Relaxed structures from a DFT study of interstitial O in HfZrO4 (Pc); polar orthorhombic phase, Hf and Zr in alternate (001) planes

They can include metastable forms, forms that only their symmetry keeps from distorting, and reference structures, such as a clean host or a free molecule. Many lattices were held, and may come from another functional. Learned potentials proposed many of the starting structures, and made any amorphous part.

A supercell with the defect (24 Hf, 97 O and 24 Zr atoms, charge -1, net moment 1 μB), relaxed in HSE06:
145
Lattice="-5.2731 -10.1022 5.0861 -5.25 5.0511 -10.1482 5.2808 -5.0511 -10.1641" pbc="T T T"
Zr -0.142 -1.185 -17.764
O -1.41 -4.863 -16.479
O -1.393 0.179 -16.484
O -0.706 -2.199 -15.938
Hf -2.454 -6.208 -15.217
Hf 0.197 -3.882 -15.229
Hf -2.444 -1.184 -15.222
O -1.163 -4.876 -13.968
O -3.802 -0.177 -13.958
O -1.175 0.179 -13.963
O -3.781 -5.193 -13.949
O -4.541 -7.93 -13.44
O -1.915 -7.229 -13.426
O 0.708 -2.875 -13.422
O -1.931 -2.169 -13.412
O -4.608 -2.863 -13.33
Zr -2.77 -8.924 -12.695
Zr -5.369 -6.265 -12.657
Zr -0.128 -6.251 -12.698
Zr -2.762 -3.866 -12.677
Zr 2.489 -3.865 -12.683
Zr -0.134 -1.178 -12.687
Zr -2.765 1.186 -12.684
O -4.028 -10.292 -11.413
O -1.399 -9.923 -11.412
O -4.013 -5.231 -11.4
O 1.23 -5.235 -11.418
O -1.384 -4.869 -11.431
O 3.852 -4.876 -11.412
O -3.99 -0.17 -11.391
O -1.385 0.198 -11.403
O -3.362 -7.897 -10.913
O -0.71 -7.255 -10.895
O -5.996 -7.246 -10.86
O 1.919 -2.852 -10.882
O -0.702 -2.182 -10.873
O -3.348 2.207 -10.869
O -3.299 -2.871 -10.835
O -5.792 -2.06 -10.558
Hf -5.081 -8.933 -10.161
Hf 0.205 -8.931 -10.159
Hf -2.442 -6.224 -10.177
Hf 0.197 -3.864 -10.166
Hf -2.431 -11.284 -10.147
Hf 2.821 -6.243 -10.147
Hf -5.047 -3.875 -10.096
Hf -2.428 -1.165 -10.138
Hf -5.07 1.192 -10.116
O -3.82 -10.28 -8.896
O -1.179 -9.927 -8.887
O -3.81 -5.227 -8.892
O 1.448 -5.211 -8.906
O -6.449 -4.882 -8.864
O -1.197 -4.85 -8.921
O 4.078 -4.876 -8.892
O -3.819 -0.172 -8.876
O -6.475 0.206 -8.857
O -1.182 0.192 -8.883
O -1.933 -12.286 -8.359
O -4.569 -7.913 -8.416
O 0.735 -7.907 -8.405
O -1.922 -7.232 -8.42
O 0.703 -2.863 -8.354
O -7.198 -7.226 -8.332
O 3.327 -7.225 -8.324
O -4.553 -2.898 -8.26
O -7.221 -2.154 -8.277
O -1.919 -2.15 -8.336
O -4.554 2.178 -8.308
Zr -0.138 -6.221 -7.677
Zr -0.152 -11.28 -7.584
Zr -2.788 -8.905 -7.635
Zr 2.452 -8.928 -7.597
Zr -5.408 -6.259 -7.591
Zr -8.062 -3.857 -7.597
Zr 2.48 -3.871 -7.601
Zr -2.777 -3.841 -7.621
Zr -5.44 -1.181 -7.615
Zr -0.131 -1.173 -7.607
Zr -2.778 1.182 -7.59
O -4.048 -5.198 -6.362
O -1.396 -4.836 -6.367
O -4.046 -10.272 -6.331
O 1.173 -10.249 -6.317
O -1.455 -9.902 -6.31
O -9.308 -5.227 -6.312
O 1.218 -5.231 -6.34
O -6.682 -4.862 -6.322
O -4.048 -0.186 -6.328
O -1.409 0.174 -6.318
O -3.469 -7.813 -5.982
O -0.712 -7.237 -5.997
O -0.74 -12.313 -5.804
O 1.88 -7.901 -5.751
O -6.005 -7.243 -5.776
O -3.333 -2.865 -5.768
O 1.909 -2.855 -5.773
O -8.62 -2.847 -5.77
O -5.979 -2.177 -5.77
O -0.704 -2.197 -5.786
O -3.342 2.187 -5.777
Hf -2.469 -6.198 -5.197
Hf 0.172 -13.979 -5.081
Hf -5.064 -8.924 -5.061
Hf -7.721 -6.219 -5.061
Hf -5.089 -3.858 -5.079
Hf 0.184 -3.89 -5.062
Hf -2.443 -1.194 -5.057
Hf -2.446 -11.279 -5.034
Hf 0.071 -8.852 -5.007
O -1.9 -7.807 -4.025
O -3.825 -5.266 -3.851
O -3.821 -10.259 -3.808
O -1.11 -10.106 -3.811
O -9.099 -5.234 -3.798
O -1.197 -4.994 -3.834
O -6.462 -4.866 -3.806
O -3.821 -0.189 -3.803
O -1.21 0.146 -3.783
O -4.555 -2.898 -3.268
O -1.915 -2.232 -3.268
O -1.941 -12.322 -3.244
O -4.567 -7.918 -3.236
O -7.204 -7.222 -3.249
O 0.683 -2.906 -3.244
Zr -5.427 -6.23 -2.533
Zr -2.779 -3.927 -2.544
Zr -0.156 -1.203 -2.506
Zr -2.795 -8.853 -2.426
Zr -0.133 -6.211 -2.419
O -2.099 -6.914 -2.243
O -4.047 -5.23 -1.258
O -4.041 -10.283 -1.242
O -1.378 -9.866 -1.23
O -1.336 -4.731 -1.216
O -5.977 -7.253 -0.708
O -3.35 -2.855 -0.743
O -0.697 -2.146 -0.654
O -3.357 -8.008 -0.473
Hf -2.454 -11.262 0.016
Hf -2.414 -6.244 -0.028
Hf -5.115 -8.936 0.064
O -3.855 -10.317 1.294
O -3.833 -5.25 1.262
O -4.629 -7.961 1.898
